Relaxed structures: P63/mmc PdTe(10-10) on P63/m Nb3Se4(10-10)

3 cells of PdTe(10-10) on 2 of Nb3Se4(10-10), with [1-21-3] along [0001]; the film is strained by +0.6% and −2.8% in the plane and +1.8% along its normal. The learned potential PET-MAD placed the film on the substrate, for up to three pairs of terminations. DFT then relaxed up to 6 Å on each side of the interface, with the rest of the substrate held and the rest of the film rigid, and the same atoms of each slab alone.

The interface (24 Nb, 24 Pd, 32 Se and 24 Te atoms), relaxed in r2SCAN+rVV10:
104
Lattice="6.9392 0 0 0 10.063 0 0 0 44.8" pbc="T T F"
Se 0.869 1.86 6.807
Se 4.339 1.86 6.807
Se 2.605 4.972 7.13
Se 6.075 4.972 7.13
Se 2.605 8.7 7.33
Se 6.074 8.7 7.33
Nb 0.871 6.86 7.884
Nb 4.34 6.86 7.884
Nb 2.603 1.245 8.598
Nb 6.073 1.245 8.598
Nb 0.866 3.576 8.736
Nb 4.336 3.576 8.736
Nb 2.603 7.922 9.854
Nb 6.073 7.922 9.854
Se 0.869 9.981 10.18
Se 4.339 9.981 10.18
Se 0.869 6.017 10.266
Se 4.338 6.017 10.266
Se 2.602 2.945 10.553
Se 6.071 2.945 10.553
Nb 2.602 0.666 12.155
Nb 6.072 0.666 12.155
Se 2.602 8.146 12.56
Se 6.072 8.146 12.56
Se 0.867 1.917 13.605
Se 4.337 1.917 13.605
Nb 0.867 9.397 14.01
Nb 4.337 9.397 14.01
Se 0.867 7.041 15.518
Se 4.337 7.041 15.518
Se 2.602 0 15.987
Se 6.072 0 15.987
Se 2.602 3.927 16.041
Se 6.072 3.927 16.041
Nb 0.867 2.046 16.399
Nb 4.337 2.046 16.399
Nb 2.602 6.411 17.327
Nb 6.072 6.411 17.327
Nb 0.876 8.694 17.537
Nb 4.334 8.697 17.528
Nb 2.603 2.993 18.485
Nb 6.077 2.993 18.479
Se 0.871 1.108 18.837
Se 4.337 1.111 18.839
Se 0.877 5.037 18.887
Se 4.34 5.021 18.88
Se 2.614 8.052 19.342
Se 6.065 8.06 19.337
Nb 6.062 5.708 20.807
Nb 2.653 5.693 20.856
Se 6.081 3.12 21.319
Se 2.6 3.129 21.36
Se 0.89 6.971 22.177
Se 4.342 6.93 22.319
Nb 0.819 4.486 22.671
Nb 4.403 4.397 22.751
Te 4.024 2.108 24.567
Te 1.704 8.86 24.69
Te 6.242 5.414 24.787
Pd 3.874 4.507 25.767
Pd 1.709 1.298 25.872
Pd 6.3 2.926 25.884
Pd 1.748 6.342 25.875
Pd 6.363 7.996 25.898
Pd 4.003 9.648 25.924
Te 6.353 0.426 26.962
Te 1.637 3.809 27.008
Te 4.027 7.166 26.961
Te 2.854 0.455 28.307
Te 5.113 3.804 28.306
Te 0.543 7.15 28.317
Pd 2.875 7.994 29.426
Pd 5.163 1.297 29.47
Pd 2.812 2.968 29.473
Pd 0.508 4.626 29.509
Pd 5.143 6.322 29.481
Pd 0.515 9.669 29.456
Te 0.525 2.13 30.728
Te 2.838 5.485 30.728
Te 5.151 8.839 30.728
Te 3.994 2.129 31.927
Te 6.307 5.484 31.927
Te 1.681 8.838 31.927
Pd 1.683 1.289 33.157
Pd 6.296 2.977 33.155
Pd 3.996 4.644 33.157
Pd 1.67 6.332 33.155
Pd 6.309 7.998 33.157
Pd 3.983 9.686 33.155
Te 6.302 0.456 34.335
Te 1.676 3.81 34.335
Te 3.989 7.165 34.335
Te 2.832 0.456 35.694
Te 5.145 3.81 35.694
Te 0.518 7.164 35.694
Pd 5.174 1.292 36.755
Pd 2.802 2.975 36.758
Pd 0.547 4.646 36.755
Pd 5.115 6.329 36.758
Pd 2.861 8.001 36.755
Pd 0.489 9.684 36.758
Te 0.52 2.133 38.003
Te 2.833 5.487 38.003
Te 5.146 8.842 38.003

The strained slab of P63/mmc PdTe(10-10) alone (24 Pd and 24 Te atoms), relaxed in r2SCAN+rVV10:
48
Lattice="6.9392 0 0 0 10.063 0 0 0 26.88" pbc="T T F"
Te 4.025 2.136 6.803
Te 6.338 5.491 6.803
Te 1.712 8.845 6.803
Pd 1.712 1.285 8.002
Pd 6.338 2.988 8.002
Pd 4.025 4.639 8.002
Pd 1.712 6.342 8.002
Pd 6.338 7.994 8.002
Pd 4.025 9.696 8.002
Te 6.338 0.459 9.068
Te 1.712 3.814 9.068
Te 4.025 7.168 9.068
Te 2.869 0.46 10.442
Te 5.182 3.814 10.442
Te 0.556 7.169 10.442
Pd 5.194 1.296 11.583
Pd 2.858 2.979 11.583
Pd 0.568 4.65 11.583
Pd 5.171 6.333 11.582
Pd 2.881 8.005 11.583
Pd 0.544 9.687 11.582
Te 0.556 2.138 12.842
Te 2.869 5.492 12.842
Te 5.182 8.847 12.842
Te 4.026 2.137 14.041
Te 6.339 5.491 14.041
Te 1.712 8.845 14.041
Pd 1.714 1.297 15.271
Pd 6.327 2.985 15.269
Pd 4.027 4.651 15.271
Pd 1.701 6.339 15.269
Pd 6.34 8.005 15.271
Pd 4.014 9.694 15.269
Te 6.333 0.464 16.45
Te 1.707 3.818 16.45
Te 4.02 7.172 16.45
Te 2.863 0.463 17.808
Te 5.176 3.818 17.808
Te 0.55 7.172 17.808
Pd 5.205 1.3 18.869
Pd 2.833 2.983 18.872
Pd 0.579 4.654 18.869
Pd 5.146 6.337 18.872
Pd 2.892 8.008 18.869
Pd 0.52 9.691 18.872
Te 0.551 2.14 20.118
Te 2.865 5.495 20.118
Te 5.178 8.849 20.118

The interface (24 Nb, 24 Pd, 32 Se and 24 Te atoms), relaxed in r2SCAN+rVV10:
104
Lattice="6.9392 0 0 0 10.063 0 0 0 44.8" pbc="T T F"
Nb 2.604 5.599 6.655
Nb 6.074 5.599 6.655
Se 2.607 3.124 6.807
Se 6.077 3.124 6.807
Se 0.867 7.002 7.935
Se 4.336 7.002 7.935
Nb 0.873 4.362 8.342
Nb 4.343 4.362 8.342
Se 0.868 2.028 9.858
Se 4.338 2.028 9.858
Se 2.605 5.046 10.336
Se 6.074 5.046 10.336
Se 2.602 8.973 10.402
Se 6.072 8.973 10.402
Nb 0.867 7.095 10.756
Nb 4.336 7.095 10.756
Nb 2.604 1.397 11.667
Nb 6.073 1.397 11.667
Nb 0.867 3.652 11.895
Nb 4.337 3.652 11.895
Nb 2.602 8.017 12.822
Nb 6.072 8.017 12.822
Se 0.867 0 13.234
Se 4.337 0 13.234
Se 0.867 6.136 13.181
Se 4.337 6.136 13.181
Se 2.602 3.022 13.703
Se 6.072 3.022 13.703
Nb 2.602 0.666 15.212
Nb 6.072 0.666 15.212
Se 2.602 8.146 15.616
Se 6.072 8.146 15.616
Se 0.867 1.917 16.662
Se 4.337 1.917 16.662
Nb 0.867 9.397 17.067
Nb 4.337 9.397 17.067
Se 0.874 7.111 18.652
Se 4.325 7.116 18.689
Se 2.603 0.101 19.01
Se 6.064 0.071 19.031
Se 2.594 4.026 19.048
Se 6.071 4.012 18.978
Nb 0.865 2.128 19.392
Nb 4.329 2.134 19.418
Nb 6.102 6.361 20.445
Nb 2.567 6.4 20.492
Nb 0.923 8.846 20.558
Nb 4.268 8.861 20.583
Nb 6.088 3.168 21.398
Nb 2.584 3.172 21.492
Se 0.859 1.283 21.882
Se 4.351 1.308 21.928
Se 0.829 5.088 22.147
Se 4.361 5.078 22.064
Se 6.065 8.127 22.27
Se 2.595 8.124 22.393
Te 2.502 3.186 24.688
Te 4.768 6.6 24.895
Te 0.147 9.932 24.887
Pd 2.478 0.712 26.009
Pd 0.158 2.385 25.961
Pd 4.786 4.069 25.97
Pd 2.45 5.71 25.986
Pd 0.155 7.428 26.063
Pd 4.797 9.102 26.081
Te 4.792 1.578 27.075
Te 0.138 4.891 27.075
Te 2.478 8.246 27.092
Te 1.318 1.554 28.426
Te 3.612 4.909 28.429
Te 5.941 8.261 28.471
Pd 5.926 0.728 29.587
Pd 3.628 2.387 29.604
Pd 1.302 4.082 29.603
Pd 5.943 5.733 29.589
Pd 3.607 7.422 29.599
Pd 1.325 9.111 29.597
Te 5.934 3.234 30.849
Te 1.308 6.589 30.849
Te 3.621 9.943 30.849
Te 2.464 3.233 32.048
Te 4.777 6.588 32.048
Te 0.151 9.942 32.048
Pd 2.453 0.727 33.276
Pd 0.153 2.393 33.278
Pd 4.766 4.082 33.276
Pd 2.466 5.748 33.278
Pd 0.14 7.436 33.276
Pd 4.779 9.102 33.278
Te 4.772 1.56 34.456
Te 0.146 4.915 34.456
Te 2.459 8.269 34.456
Te 1.302 1.56 35.815
Te 3.615 4.914 35.815
Te 5.928 8.269 35.815
Pd 5.898 0.725 36.879
Pd 3.644 2.396 36.876
Pd 1.272 4.079 36.879
Pd 5.957 5.75 36.876
Pd 3.585 7.434 36.879
Pd 1.331 9.105 36.876
Te 5.929 3.237 38.125
Te 1.303 6.591 38.125
Te 3.616 9.946 38.125
